Relaxed structures: Fm-3m MgS(100) on I-42m Cu2ZnSiTe4(001)

5 cells of MgS(100) on 2 of Cu2ZnSiTe4(001), with [031] along [110]; the film is strained by +2.8% and +2.8% in the plane and −1.3% along its normal. The learned potential PET-MAD placed the film on the substrate, for up to three pairs of terminations. DFT then relaxed up to 6 Å on each side of the interface, with the rest of the substrate held and the rest of the film rigid, and the same atoms of each slab alone.

The interface (16 Cu, 35 Mg, 35 S, 8 Si, 32 Te and 8 Zn atoms), relaxed in r2SCAN+rVV10:
134
Lattice="5.952 5.952 0 -5.952 5.952 0 0 0 53.76" pbc="T T F"
Cu -2.992 5.987 7.03
Cu 2.96 5.987 7.03
Te -1.198 1.608 7.166
Te 1.218 4.357 7.167
Te -1.198 7.56 7.166
Te 1.218 10.309 7.167
Si -0.004 5.951 8.74
Si 5.948 5.951 8.74
Zn -2.978 8.921 8.668
Zn 2.974 8.921 8.668
Te -1.465 4.514 10.265
Te 4.487 4.514 10.265
Te -4.492 7.389 10.268
Te 1.46 7.389 10.268
Cu 0 2.976 11.695
Cu -2.976 5.952 11.695
Cu 2.976 5.952 11.695
Cu 0 8.928 11.695
Te -1.536 1.536 13.12
Te -4.416 4.416 13.12
Te 1.536 4.416 13.12
Te -1.536 7.488 13.12
Zn 0 0 14.657
Si -2.976 2.976 14.657
Si 2.976 2.976 14.657
Zn 0 5.952 14.657
Te 1.536 1.536 16.193
Te -1.536 4.416 16.193
Te 4.416 4.416 16.193
Te 1.536 7.488 16.193
Cu 0 2.976 17.618
Cu -2.976 5.952 17.618
Cu 2.976 5.952 17.618
Cu 0 8.928 17.618
Te -1.44 1.44 19.043
Te -4.512 4.512 19.043
Te 1.44 4.512 19.043
Te -1.44 7.392 19.043
Si 0 0 20.579
Zn -2.976 2.976 20.579
Zn 2.976 2.976 20.579
Si 0 5.952 20.579
Te 1.44 1.44 22.115
Te -1.44 4.512 22.115
Te 4.512 4.512 22.115
Te 1.44 7.392 22.115
Cu 0 2.976 23.541
Cu -2.976 5.952 23.541
Cu 2.976 5.952 23.541
Cu 0 8.928 23.541
Te -1.534 1.55 24.96
Te 1.512 4.439 24.962
Te -1.514 7.466 24.964
Te 1.535 10.352 24.961
Si 2.979 2.982 26.457
Zn -5.945 5.957 26.489
Si 2.972 8.921 26.529
Zn -0.007 5.946 26.565
Te 4.337 4.484 28.009
Te -4.324 7.433 28.016
Te -1.681 4.515 28.092
Te 1.668 7.372 28.088
Cu -0.312 2.631 29.089
Cu 0.299 9.255 29.089
S -1.166 2.264 31.177
S 1.152 9.559 31.186
Mg -2.366 4.796 31.27
S -0.006 5.914 31.254
Mg 2.353 7.029 31.269
Mg 1.265 3.537 31.417
S 3.548 4.72 31.403
S -3.564 7.099 31.403
Mg -1.278 8.283 31.422
Mg -0.009 11.862 31.454
S -2.391 4.676 33.841
Mg -0.007 5.912 33.83
S 2.377 7.147 33.84
Mg -1.197 2.343 33.867
S 1.15 3.532 33.91
Mg 3.549 4.737 33.893
Mg -3.567 7.086 33.893
S -1.166 8.291 33.912
Mg 1.181 9.482 33.869
S -0.009 11.865 33.928
S -1.198 2.341 36.443
Mg 1.182 3.531 36.443
Mg -2.389 4.721 36.443
S 3.563 4.721 36.443
S -0.008 5.912 36.443
S -3.579 7.102 36.443
Mg 2.373 7.102 36.443
Mg -1.199 8.293 36.443
S 1.182 9.483 36.443
Mg -0.008 11.864 36.443
Mg -1.198 2.341 38.998
S 1.182 3.531 38.998
S -2.389 4.721 38.998
Mg 3.563 4.721 38.998
Mg -0.008 5.912 38.998
Mg -3.579 7.102 38.998
S 2.373 7.102 38.998
S -1.199 8.293 38.998
Mg 1.182 9.483 38.998
S -0.008 11.864 38.998
S -1.198 2.341 41.554
Mg 1.182 3.531 41.554
Mg -2.389 4.721 41.554
S 3.563 4.721 41.554
S -0.008 5.912 41.554
S -3.579 7.102 41.554
Mg 2.373 7.102 41.554
Mg -1.199 8.293 41.554
S 1.182 9.483 41.554
Mg -0.008 11.864 41.554
S 1.181 3.529 44.081
S -2.391 4.719 44.081
S 2.371 7.1 44.081
S -1.2 8.29 44.081
S -0.01 11.862 44.081
Mg -1.196 2.343 44.152
Mg 3.565 4.724 44.152
Mg -0.006 5.914 44.152
Mg -3.577 7.104 44.152
Mg 1.184 9.485 44.152
Mg 1.179 3.536 46.557
Mg -2.393 4.726 46.557
Mg 2.369 7.107 46.557
Mg -1.202 8.297 46.557
Mg -0.012 11.868 46.557
S -1.2 2.34 46.732
S 3.561 4.721 46.732
S -0.01 5.911 46.732
S -3.581 7.101 46.732
S 1.18 9.482 46.732

The strained slab of Fm-3m MgS(100) alone (35 Mg and 35 S atoms), relaxed in r2SCAN+rVV10:
70
Lattice="5.952 5.952 0 -5.952 5.952 0 0 0 28.8" pbc="T T F"
S -1.199 2.339 6.666
S 3.562 4.72 6.666
S -0.009 5.91 6.666
S -3.58 7.101 6.666
S 1.182 9.482 6.666
Mg 1.179 3.534 6.842
Mg -2.392 4.724 6.842
Mg 2.369 7.105 6.842
Mg -1.202 8.296 6.842
Mg -0.011 11.867 6.842
Mg -1.198 2.341 9.246
Mg 3.563 4.721 9.246
Mg -0.008 5.912 9.246
Mg -3.579 7.102 9.246
Mg 1.183 9.483 9.246
S 1.183 3.529 9.317
S -2.389 4.72 9.317
S 2.373 7.1 9.317
S -1.198 8.291 9.317
S -0.008 11.862 9.317
S -1.197 2.341 11.845
Mg 1.184 3.531 11.845
Mg -2.388 4.721 11.845
S 3.564 4.721 11.845
S -0.007 5.912 11.845
S -3.578 7.102 11.845
Mg 2.374 7.102 11.845
Mg -1.197 8.293 11.845
S 1.184 9.483 11.845
Mg -0.007 11.864 11.845
Mg -1.197 2.341 14.4
S 1.184 3.531 14.4
S -2.388 4.721 14.4
Mg 3.564 4.721 14.4
Mg -0.007 5.912 14.4
Mg -3.578 7.102 14.4
S 2.374 7.102 14.4
S -1.197 8.293 14.4
Mg 1.184 9.483 14.4
S -0.007 11.864 14.4
S -1.197 2.341 16.955
Mg 1.184 3.531 16.955
Mg -2.388 4.721 16.955
S 3.564 4.721 16.955
S -0.007 5.912 16.955
S -3.578 7.102 16.955
Mg 2.374 7.102 16.955
Mg -1.197 8.293 16.955
S 1.184 9.483 16.955
Mg -0.007 11.864 16.955
S 1.182 3.529 19.483
S -2.389 4.719 19.483
S 2.372 7.1 19.483
S -1.199 8.29 19.483
S -0.008 11.862 19.483
Mg -1.195 2.343 19.554
Mg 3.566 4.723 19.554
Mg -0.005 5.914 19.554
Mg -3.576 7.104 19.554
Mg 1.186 9.485 19.554
Mg 1.18 3.536 21.958
Mg -2.391 4.726 21.958
Mg 2.37 7.107 21.958
Mg -1.201 8.297 21.958
Mg -0.01 11.868 21.958
S -1.199 2.34 22.134
S 3.563 4.72 22.134
S -0.008 5.911 22.134
S -3.58 7.101 22.134
S 1.182 9.482 22.134
